Relaxed structures: R-3c CaCO3(10-14) on P-3m1 SnS2(0001)

2 cells of CaCO3(10-14) on 7 of SnS2(0001), with [3-2-1-1] along [5-4-10]; the film is strained by +4.4% and −3.2% in the plane and −0.6% along its normal. The learned potential PET-MAD placed the film on the substrate, for up to three pairs of terminations. DFT then relaxed up to 6 Å on each side of the interface, with the rest of the substrate held and the rest of the film rigid, and the same atoms of each slab alone.

The interface (24 C, 24 Ca, 72 O, 56 S and 28 Sn atoms), relaxed in r2SCAN+rVV10:
204
Lattice="-1.832 9.5192 0 -7.3279 -6.3461 0 0 0 53.76" pbc="T T F"
S -7.326 -2.113 7.197
S -3.662 -2.113 7.197
S -5.494 1.06 7.197
S -1.83 1.06 7.197
S -7.326 4.234 7.197
S -3.662 4.234 7.197
S -1.83 7.407 7.197
Sn -7.326 -6.343 8.662
Sn -5.494 -3.17 8.662
Sn -7.326 0.003 8.662
Sn -3.662 0.003 8.662
Sn -5.494 3.176 8.662
Sn -1.83 3.176 8.662
Sn -3.662 6.349 8.662
S -7.328 -4.228 10.125
S -5.496 -1.055 10.125
S -1.832 -1.055 10.125
S -7.328 2.118 10.125
S -3.664 2.118 10.125
S -5.496 5.292 10.125
S -1.832 5.292 10.125
S -7.328 -2.115 13.122
S -3.664 -2.115 13.122
S -5.496 1.058 13.122
S -1.832 1.058 13.122
S -7.328 4.231 13.122
S -3.664 4.231 13.122
S -1.832 7.404 13.122
Sn -5.496 -3.173 14.586
Sn -7.328 0 14.586
Sn -3.664 0 14.586
Sn 0 0 14.586
Sn -5.496 3.173 14.586
Sn -1.832 3.173 14.586
Sn -3.664 6.346 14.586
S -7.328 -4.231 16.049
S -5.496 -1.058 16.049
S -1.832 -1.058 16.049
S -7.328 2.115 16.049
S -3.664 2.115 16.049
S -5.496 5.289 16.049
S -1.832 5.289 16.049
S -7.328 -2.115 19.05
S -3.664 -2.115 19.05
S -5.496 1.058 19.05
S -1.832 1.058 19.05
S -7.328 4.231 19.05
S -3.664 4.231 19.05
S -1.832 7.404 19.05
Sn -5.496 -3.173 20.514
Sn -7.328 0 20.514
Sn -3.664 0 20.514
Sn 0 0 20.514
Sn -5.496 3.173 20.514
Sn -1.832 3.173 20.514
Sn -3.664 6.346 20.514
S -7.328 -4.231 21.978
S -5.496 -1.058 21.978
S -1.832 -1.058 21.978
S -7.328 2.115 21.978
S -3.664 2.115 21.978
S -5.496 5.289 21.978
S -1.832 5.289 21.978
S -3.634 -2.091 24.949
S -7.293 4.243 24.939
S -7.322 -2.1 25.046
S -5.483 1.027 25.001
S -1.821 1.097 24.992
S -3.604 4.2 24.98
S -1.778 7.375 24.97
Sn -5.447 -3.179 26.423
Sn -3.626 -0.006 26.44
Sn -9.123 3.174 26.39
Sn -5.473 3.177 26.414
Sn -3.636 6.346 26.399
Sn -7.301 0.014 26.525
Sn -1.804 3.173 26.523
S -7.266 -4.261 27.912
S -5.441 -1.09 27.92
S -1.758 -1.036 27.87
S -3.682 2.11 27.917
S -7.294 2.155 27.897
S -5.434 5.312 27.862
S -1.838 5.308 27.961
O -7.104 0.052 30.391
O -6.656 4.204 30.393
O -2.035 2.663 30.477
O -2.903 -1.683 30.628
O -8.496 1.708 30.939
O -7.306 -3.053 31.019
O -3.906 0.236 31.026
C -7.327 1.135 31.016
O -4.624 4.841 31.033
Ca -7.071 -5.446 31.074
Ca -5.508 -1.545 31.065
C -2.848 -0.498 31.106
Ca -4.318 2.501 31.066
C -1.259 3.495 31.053
C -5.915 4.996 31.065
Ca -2.891 6.429 31.093
O -1.793 -0.066 31.71
O -1.728 4.506 31.712
O -4.597 -3.6 31.804
O -6.414 1.679 31.754
O -6.444 -5.564 33.288
O -6.13 -1.167 33.26
O -3.644 2.409 33.266
O -3.37 6.709 33.307
O -4.016 -0.973 33.91
O -0.603 2.295 33.925
Ca -0.962 4.625 33.944
C -6.734 -4.52 33.984
C -5.239 -0.571 33.97
O -8.606 0.632 33.983
Ca -2.29 0.633 33.952
Ca -6.865 2.217 33.971
C -3.955 3.422 33.996
O -5.163 3.863 33.972
Ca -5.551 6.184 33.963
C -2.508 7.352 34.017
O -5.848 -3.962 34.723
O -5.559 0.413 34.725
O -3.074 3.987 34.734
O -2.865 8.344 34.743
O -7.61 -1.685 36.209
O -2.794 1.142 36.209
O -7.374 2.728 36.209
O -4.862 6.247 36.209
Ca -6.281 -3.458 36.962
C -3.334 -2.262 36.956
O -4.543 -1.816 36.961
C -7.914 -0.676 36.956
Ca -4.91 0.506 36.962
O -0.693 1.244 36.958
C -1.901 1.696 36.958
O -5.273 2.831 36.958
C -6.481 3.283 36.958
Ca -3.533 4.474 36.962
O -1.795 6.116 36.961
Ca -2.162 8.439 36.962
O -2.445 -1.715 37.715
O -7.025 -0.129 37.715
O -2.207 2.699 37.714
O -6.787 4.285 37.714
O -6.767 -2.925 39.206
O -4.255 0.594 39.206
O -8.835 2.181 39.206
O -4.02 5.007 39.206
C -7.308 -6.329 39.953
O -4.667 -2.822 39.956
C -5.874 -2.371 39.955
Ca -2.927 -1.179 39.959
Ca -7.507 0.407 39.959
O -1.188 0.463 39.958
C -4.56 1.603 39.953
O -5.768 2.049 39.958
Ca -1.555 2.786 39.959
Ca -6.135 4.372 39.959
O -1.919 5.11 39.956
C -3.126 5.562 39.955
O -6.181 -1.368 40.712
O -3.67 2.151 40.712
O -8.25 3.737 40.712
O -3.433 6.564 40.712
O -3.376 -0.723 42.207
O -7.956 0.864 42.207
O -0.886 2.869 42.202
O -5.466 4.456 42.202
C -2.505 -0.142 42.948
C -7.085 1.444 42.948
C -1.219 3.859 42.947
C -5.799 5.445 42.947
Ca -6.915 -5.272 42.973
O -5.184 -3.666 42.973
Ca -5.51 -1.315 42.977
O -1.294 -0.567 42.974
O -5.874 1.019 42.974
Ca -4.167 2.661 42.973
O -2.436 4.267 42.973
Ca -2.762 6.617 42.977
O -7.668 -1.896 43.676
O -2.834 0.868 43.673
O -7.414 2.455 43.673
O -4.92 6.037 43.676
O -7.374 -4.782 45.217
O -4.846 -1.217 45.226
O -4.626 3.15 45.217
O -2.098 6.716 45.226
Ca -3.593 -3.081 45.885
Ca -8.173 -1.494 45.885
Ca -2.182 0.873 45.879
Ca -6.762 2.459 45.879
C -6.471 -4.204 45.953
O -1.877 -1.47 46.007
C -5.198 -0.199 45.954
O -6.457 0.116 46.007
O -2.538 3.201 46.004
C -3.723 3.729 45.953
O -7.117 4.788 46.004
C -2.45 7.734 45.954
O -6.726 -3.141 46.591
O -4.342 0.486 46.586
O -8.922 2.073 46.586
O -3.978 4.791 46.591

The strained slab of R-3c CaCO3(10-14) alone (24 C, 24 Ca and 72 O atoms), relaxed in r2SCAN+rVV10:
120
Lattice="-1.832 9.5192 0 -7.3279 -6.3461 0 0 0 30.24" pbc="T T F"
O -2.54 -1.517 7.022
O -7.096 0.076 7.019
O -2.076 2.766 7.023
O -6.665 4.366 7.01
O -7.309 -3.117 7.606
O -3.894 0.145 7.613
C -7.306 1.157 7.645
O -8.475 1.724 7.594
C -1.252 3.498 7.649
O -4.565 4.813 7.598
C -5.835 5.085 7.644
Ca -7.02 -5.47 7.71
Ca -5.572 -1.527 7.707
C -2.732 -0.434 7.653
Ca -4.27 2.465 7.712
Ca -2.834 6.408 7.709
O -4.397 -3.434 8.377
O -1.795 0.102 8.378
O -6.382 1.709 8.374
O -1.651 4.503 8.37
O -6.369 -5.506 9.915
O -6.111 -1.151 9.909
O -3.619 2.426 9.916
O -3.364 6.778 9.913
C -6.694 -4.49 10.636
O -4.011 -0.964 10.608
C -5.23 -0.556 10.637
O -8.591 0.624 10.605
Ca -2.28 0.64 10.607
Ca -6.859 2.228 10.608
O -0.576 2.287 10.601
C -3.944 3.443 10.637
O -5.154 3.873 10.605
Ca -0.94 4.618 10.601
Ca -5.522 6.204 10.605
C -2.483 7.376 10.639
O -5.822 -3.911 11.377
O -5.562 0.434 11.383
O -3.071 4.023 11.378
O -2.814 8.367 11.384
O -7.593 -1.675 12.867
O -2.777 1.152 12.867
O -7.357 2.739 12.867
O -4.845 6.258 12.867
Ca -6.264 -3.448 13.62
C -3.317 -2.252 13.614
O -4.526 -1.806 13.619
C -7.897 -0.666 13.614
Ca -4.893 0.517 13.62
O -0.676 1.255 13.617
C -1.884 1.707 13.616
O -5.256 2.841 13.617
C -6.464 3.293 13.616
Ca -3.517 4.485 13.62
O -1.778 6.127 13.619
Ca -2.145 8.449 13.62
O -2.428 -1.705 14.373
O -7.008 -0.118 14.373
O -2.191 2.709 14.373
O -6.77 4.295 14.373
O -6.751 -2.915 15.864
O -4.239 0.604 15.864
O -8.818 2.191 15.864
O -4.003 5.018 15.864
O -4.65 -2.812 16.614
C -5.857 -2.36 16.614
Ca -2.91 -1.169 16.617
Ca -7.49 0.418 16.617
O -1.171 0.473 16.616
C -4.543 1.614 16.611
O -5.751 2.059 16.616
Ca -1.538 2.796 16.617
C -9.123 3.2 16.611
Ca -6.118 4.383 16.617
O -1.902 5.121 16.614
C -3.11 5.572 16.614
O -6.164 -1.358 17.37
O -3.653 2.161 17.37
O -8.233 3.747 17.37
O -3.416 6.575 17.37
O -3.359 -0.713 18.865
O -7.939 0.874 18.865
O -0.87 2.88 18.86
O -5.45 4.466 18.86
Ca -6.898 -5.261 19.631
O -5.167 -3.656 19.631
Ca -5.494 -1.305 19.636
O -1.277 -0.557 19.633
C -2.488 -0.132 19.606
O -5.857 1.03 19.633
C -7.068 1.455 19.606
Ca -4.15 2.671 19.631
C -1.202 3.869 19.605
O -2.419 4.277 19.631
C -5.782 5.456 19.605
Ca -2.745 6.628 19.636
O -7.651 -1.886 20.335
O -2.817 0.879 20.331
O -7.397 2.465 20.331
O -4.903 6.047 20.335
O -7.357 -4.772 21.875
O -4.829 -1.206 21.884
O -4.609 3.161 21.875
O -2.081 6.726 21.884
Ca -3.576 -3.07 22.543
Ca -8.156 -1.484 22.543
Ca -2.165 0.883 22.537
Ca -6.745 2.469 22.537
C -6.455 -4.193 22.611
C -5.181 -0.188 22.612
C -3.706 3.739 22.611
C -2.433 7.744 22.612
O -1.86 -1.46 22.665
O -6.44 0.126 22.665
O -2.521 3.211 22.662
O -7.1 4.798 22.662
O -6.709 -3.131 23.249
O -4.325 0.496 23.244
O -8.905 2.083 23.244
O -3.961 4.802 23.249
